Relaxed structures: Na2LiCoH6

One point defect at a time was put into Na2LiCoH6: Co-on-Li antisite; Li-on-Co antisite; O interstitial. The perfect cell has 60 atoms. Its lattice was held, and the atoms relaxed.

Na2LiCoH6 (P-3m1), relaxed in r2SCAN:
{"group": "P-3m1", "cell": {"a": 5.032, "c": 4.738}, "sites": [["Co", "1b", 0, 0, 0.5], ["H", "6i", 0.1433, 0.2866, 0.3091], ["Li", "1a", 0, 0, 0], ["Na", "2d", "1/3", "2/3", 0.6559]]}

A neutral Co-on-Li antisite in Na2LiCoH6 (P-3m1), 60-atom cell, spin-polarized, relaxed in HSE06:
{"group": "P-31m", "cell": {"a": 8.747, "c": 9.494}, "sites": [["Co", "1a", 0, 0, 0], ["Co", "2e", 0, 0, 0.2483], ["Co", "4h", "1/3", "2/3", 0.2491], ["H", "6k", 0, 0.1414, 0.1456], ["H", "6k", 0, 0.1423, 0.6562], ["H", "12l", 0.1898, 0.5248, 0.1531], ["H", "12l", 0.1911, 0.5226, 0.6553], ["Li", "1b", 0, 0, 0.5], ["Li", "2c", "1/3", "2/3", 0], ["Li", "2d", "1/3", "2/3", 0.5], ["Na", "6k", 0, 0.3317, 0.8346], ["Na", "6k", 0, 0.3359, 0.3237]]}

A neutral Co-on-Li antisite in Na2LiCoH6 (P-3m1), 60-atom cell, spin-polarized, relaxed in PBEsol:
{"group": "P-31m", "cell": {"a": 8.7, "c": 9.484}, "sites": [["Co", "1a", 0, 0, 0], ["Co", "2e", 0, 0, 0.2433], ["Co", "4h", "1/3", "2/3", 0.2484], ["H", "6k", 0, 0.1393, 0.1328], ["H", "6k", 0, 0.1421, 0.6603], ["H", "12l", 0.189, 0.5235, 0.1533], ["H", "12l", 0.1898, 0.5219, 0.6572], ["Li", "1b", 0, 0, 0.5], ["Li", "2c", "1/3", "2/3", 0], ["Li", "2d", "1/3", "2/3", 0.5], ["Na", "6k", 0, 0.3323, 0.8412], ["Na", "6k", 0, 0.335, 0.3245]]}

A neutral Co-on-Li antisite in Na2LiCoH6 (P-3m1), 60-atom cell, spin-polarized, relaxed in r2SCAN:
{"group": "P-31m", "cell": {"a": 8.716, "c": 9.476}, "sites": [["Co", "1a", 0, 0, 0], ["Co", "2e", 0, 0, 0.246], ["Co", "4h", "1/3", "2/3", 0.2488], ["H", "6k", 0, 0.1412, 0.1404], ["H", "6k", 0, 0.1426, 0.6586], ["H", "12l", 0.1894, 0.524, 0.1532], ["H", "12l", 0.1903, 0.5221, 0.6563], ["Li", "1b", 0, 0, 0.5], ["Li", "2c", "1/3", "2/3", 0], ["Li", "2d", "1/3", "2/3", 0.5], ["Na", "6k", 0, 0.332, 0.8383], ["Na", "6k", 0, 0.3356, 0.3244]]}

A neutral Co-on-Li antisite in Na2LiCoH6 (P-3m1), 60-atom cell, spin-polarized, relaxed in r2SCAN+rVV10:
{"group": "P-31m", "cell": {"a": 8.656, "c": 9.421}, "sites": [["Co", "1a", 0, 0, 0], ["Co", "2e", 0, 0, 0.2466], ["Co", "4h", "1/3", "2/3", 0.2488], ["H", "6k", 0, 0.1423, 0.1403], ["H", "6k", 0, 0.1438, 0.6577], ["H", "12l", 0.1883, 0.5226, 0.1528], ["H", "12l", 0.189, 0.5211, 0.6559], ["Li", "1b", 0, 0, 0.5], ["Li", "2c", "1/3", "2/3", 0], ["Li", "2d", "1/3", "2/3", 0.5], ["Na", "6k", 0, 0.332, 0.8408], ["Na", "6k", 0, 0.3354, 0.3272]]}

A neutral Li-on-Co antisite in Na2LiCoH6 (P-3m1), 60-atom cell, spin-polarized, relaxed in HSE06:
{"group": "P-31m", "cell": {"a": 8.747, "c": 9.494}, "sites": [["Co", "1b", 0, 0, 0.5], ["Co", "2c", "1/3", "2/3", 0], ["Co", "2d", "1/3", "2/3", 0.5], ["H", "6k", 0, 0.143, 0.4045], ["H", "6k", 0, 0.1577, 0.8862], ["H", "12l", 0.1903, 0.5238, 0.4041], ["H", "12l", 0.1907, 0.5235, 0.9043], ["Li", "1a", 0, 0, 0], ["Li", "2e", 0, 0, 0.2541], ["Li", "4h", "1/3", "2/3", 0.2504], ["Na", "6k", 0, 0.3324, 0.5785], ["Na", "6k", 0, 0.3384, 0.0805]]}

A neutral Li-on-Co antisite in Na2LiCoH6 (P-3m1), 60-atom cell, spin-polarized, relaxed in PBEsol:
{"group": "P-31m", "cell": {"a": 8.7, "c": 9.484}, "sites": [["Co", "1a", 0, 0, 0], ["Co", "2c", "1/3", "2/3", 0], ["Co", "2d", "1/3", "2/3", 0.5], ["H", "6k", 0, 0.1436, 0.9055], ["H", "6k", 0, 0.1662, 0.3767], ["H", "12l", 0.1873, 0.5258, 0.4052], ["H", "12l", 0.189, 0.5225, 0.9056], ["Li", "1b", 0, 0, 0.5], ["Li", "2e", 0, 0, 0.25], ["Li", "4h", "1/3", "2/3", 0.2495], ["Na", "6k", 0, 0.331, 0.5816], ["Na", "6k", 0, 0.3321, 0.088]]}

A neutral Li-on-Co antisite in Na2LiCoH6 (P-3m1), 60-atom cell, spin-polarized, relaxed in r2SCAN:
{"group": "P-31m", "cell": {"a": 8.716, "c": 9.476}, "sites": [["Co", "1b", 0, 0, 0.5], ["Co", "2c", "1/3", "2/3", 0], ["Co", "2d", "1/3", "2/3", 0.5], ["H", "6k", 0, 0.1433, 0.4055], ["H", "6k", 0, 0.1613, 0.882], ["H", "12l", 0.1895, 0.524, 0.9049], ["H", "12l", 0.1897, 0.523, 0.4048], ["Li", "1a", 0, 0, 0], ["Li", "2e", 0, 0, 0.2526], ["Li", "4h", "1/3", "2/3", 0.2503], ["Na", "6k", 0, 0.3332, 0.5826], ["Na", "6k", 0, 0.3368, 0.0813]]}

A neutral Li-on-Co antisite in Na2LiCoH6 (P-3m1), 60-atom cell, spin-polarized, relaxed in r2SCAN+rVV10:
{"group": "P-31m", "cell": {"a": 8.656, "c": 9.421}, "sites": [["Co", "1a", 0, 0, 0], ["Co", "2c", "1/3", "2/3", 0], ["Co", "2d", "1/3", "2/3", 0.5], ["H", "6k", 0, 0.1445, 0.905], ["H", "6k", 0, 0.1626, 0.3812], ["H", "12l", 0.1883, 0.5228, 0.4045], ["H", "12l", 0.1885, 0.5219, 0.9044], ["Li", "1b", 0, 0, 0.5], ["Li", "2e", 0, 0, 0.2476], ["Li", "4h", "1/3", "2/3", 0.2497], ["Na", "6k", 0, 0.3332, 0.0852], ["Na", "6k", 0, 0.3366, 0.584]]}

A neutral O interstitial in Na2LiCoH6 (P-3m1), 60-atom cell, relaxed in HSE06:
61
Lattice="7.5747 4.3733 0 7.5747 -4.3733 0 0 0 -9.4941" pbc="T T T"
Li 10.057 -0.029 -9.466
Li 7.542 4.306 -9.412
H 3.853 -0.61 -8.136
H 6.043 -0.64 -8.102
H 4.95 1.261 -8.132
H 7.492 -3.139 -7.96
H 8.93 -0.647 -8
H 11.099 -0.636 -8.003
H 13.995 -0.639 -7.965
H 10.008 1.232 -8.018
H 8.577 3.736 -7.946
Na 9.983 -2.913 -7.81
Na 7.513 1.442 -7.829
Na 12.561 1.43 -7.829
Co 4.943 0.007 -7.22
Co 10.016 -0.011 -7.096
Co 15.068 -0.014 -7.044
Na 12.541 -1.496 -6.4
Na 10.051 2.913 -6.402
H 4.917 -1.241 -6.324
H 3.889 0.624 -6.279
H 6.024 0.636 -6.325
Na 7.396 -1.444 -6.248
H 10.022 -1.257 -6.182
H 8.939 0.61 -6.174
H 11.101 0.621 -6.194
H 8.576 -3.756 -6.138
H 13.983 0.602 -6.126
H 7.497 3.106 -6.137
Li 5.124 -0.071 -4.831
Li 10.06 -0.025 -4.731
Li 7.551 4.35 -4.674
O 6.345 -0.917 -3.75
H 7.293 -0.889 -3.593
H 8.981 -0.721 -3.253
H 11.145 -0.673 -3.273
H 3.93 -0.608 -3.314
H 5.052 1.235 -3.314
H 10.046 1.183 -3.26
H 7.679 -3.197 -3.173
Na 5.151 -2.903 -3.177
H 6.502 3.743 -3.21
H 8.654 3.663 -3.208
Na 2.518 1.4 -3.109
Na 7.558 1.477 -3.1
Co 10.062 -0.065 -2.352
Co 5.075 -0.041 -2.432
Co 7.601 4.309 -2.284
H 4.037 0.597 -1.552
Na 10.117 2.839 -1.628
Na 5.04 2.904 -1.639
H 5.019 -1.289 -1.497
H 6.161 0.563 -1.503
H 11.149 0.582 -1.469
Na 7.559 -1.571 -1.416
H 10.098 -1.308 -1.427
H 1.129 0.513 -1.36
H 8.98 0.554 -1.44
H 14.095 0.604 -1.395
H 7.543 3.053 -1.375
Li 5.014 -0.02 -0.059

A neutral O interstitial in Na2LiCoH6 (P-3m1), 60-atom cell, relaxed in PBEsol:
61
Lattice="7.5347 4.3501 0 7.5347 -4.3501 0 0 0 -9.4842" pbc="T T T"
Li 10 -0.034 -9.459
Li 7.503 4.287 -9.402
H 3.827 -0.615 -8.112
H 6.026 -0.643 -8.073
H 4.921 1.262 -8.11
H 8.874 -0.647 -7.984
H 11.048 -0.641 -7.987
H 13.917 -0.639 -7.951
H 9.958 1.233 -8.005
H 7.453 -3.113 -7.942
Na 7.47 1.438 -7.859
Na 12.494 1.426 -7.851
H 8.542 3.714 -7.927
Na 9.938 -2.904 -7.825
Co 4.92 0.006 -7.21
Co 9.963 -0.012 -7.094
Co 14.989 -0.013 -7.038
Na 12.476 -1.487 -6.367
Na 9.997 2.897 -6.364
H 4.903 -1.242 -6.321
H 3.872 0.619 -6.266
H 6.006 0.633 -6.33
Na 7.367 -1.438 -6.232
H 9.962 -1.258 -6.192
H 8.884 0.613 -6.187
H 11.048 0.619 -6.2
H 8.536 -3.728 -6.144
H 13.901 0.601 -6.134
H 7.458 3.082 -6.143
Li 5.114 -0.07 -4.815
Li 9.992 -0.026 -4.731
Li 15.037 -0.011 -4.67
O 6.337 -0.919 -3.749
H 7.301 -0.887 -3.56
H 11.079 -0.677 -3.265
H 3.912 -0.611 -3.302
H 5.029 1.23 -3.299
H 7.616 -3.159 -3.154
Na 5.11 -2.889 -3.188
H 8.91 -0.729 -3.245
H 9.987 1.183 -3.246
H 6.458 3.722 -3.195
H 8.612 3.659 -3.202
Na 2.5 1.391 -3.138
Na 7.514 1.474 -3.116
Co 9.994 -0.07 -2.353
Co 5.059 -0.048 -2.428
Co 7.556 4.293 -2.28
H 4.018 0.593 -1.571
Na 10.061 2.831 -1.599
Na 5.016 2.881 -1.609
H 4.989 -1.295 -1.497
H 6.138 0.565 -1.5
H 11.087 0.573 -1.49
Na 7.508 -1.555 -1.376
H 10.035 -1.313 -1.439
H 1.123 0.531 -1.372
H 8.92 0.559 -1.447
H 14.004 0.601 -1.402
H 7.512 3.034 -1.381
Li 4.997 -0.028 -0.059

A neutral O interstitial in Na2LiCoH6 (P-3m1), 60-atom cell, relaxed in r2SCAN+rVV10:
61
Lattice="7.4965 4.3281 0 7.4965 -4.3281 0 0 0 -9.4212" pbc="T T T"
Li 9.954 -0.032 -9.394
Li 7.465 4.265 -9.336
H 3.797 -0.614 -8.073
H 4.894 1.265 -8.072
H 5.995 -0.641 -8.039
H 9.905 1.235 -7.956
H 7.413 -3.09 -7.894
H 8.822 -0.646 -7.939
H 10.996 -0.638 -7.938
H 13.838 -0.638 -7.901
H 8.502 3.692 -7.876
Na 9.881 -2.886 -7.781
Na 7.43 1.432 -7.816
Na 12.428 1.419 -7.808
Co 4.891 0.007 -7.168
Co 9.91 -0.011 -7.043
Co 14.91 -0.012 -6.986
Na 12.41 -1.48 -6.317
H 4.873 -1.241 -6.279
H 5.976 0.634 -6.285
Na 9.945 2.882 -6.312
Na 7.326 -1.427 -6.189
H 3.84 0.623 -6.228
H 10.997 0.621 -6.15
H 8.497 -3.705 -6.089
H 9.911 -1.259 -6.138
H 8.83 0.614 -6.132
H 13.821 0.604 -6.079
H 7.417 3.059 -6.09
Li 5.076 -0.066 -4.793
Li 9.951 -0.025 -4.695
Li 7.467 4.31 -4.633
O 6.305 -0.916 -3.735
H 7.257 -0.897 -3.556
H 3.882 -0.616 -3.296
H 5.007 1.234 -3.294
Na 5.082 -2.884 -3.177
H 8.881 -0.724 -3.225
H 11.044 -0.674 -3.248
H 9.944 1.186 -3.23
H 8.577 3.627 -3.182
H 6.422 3.695 -3.175
H 7.587 -3.146 -3.138
Na 2.484 1.388 -3.122
Na 7.483 1.46 -3.106
Co 5.02 -0.041 -2.413
Co 9.96 -0.065 -2.333
Co 7.522 4.267 -2.26
Na 10.012 2.815 -1.577
Na 4.991 2.868 -1.585
H 4.964 -1.293 -1.488
H 3.98 0.598 -1.55
H 6.11 0.562 -1.492
H 11.05 0.579 -1.46
Na 7.473 -1.544 -1.374
H 9.995 -1.312 -1.419
H 8.878 0.557 -1.43
H 13.931 0.602 -1.382
H 7.473 3.006 -1.36
H 1.128 0.526 -1.348
Li 4.963 -0.023 -0.064
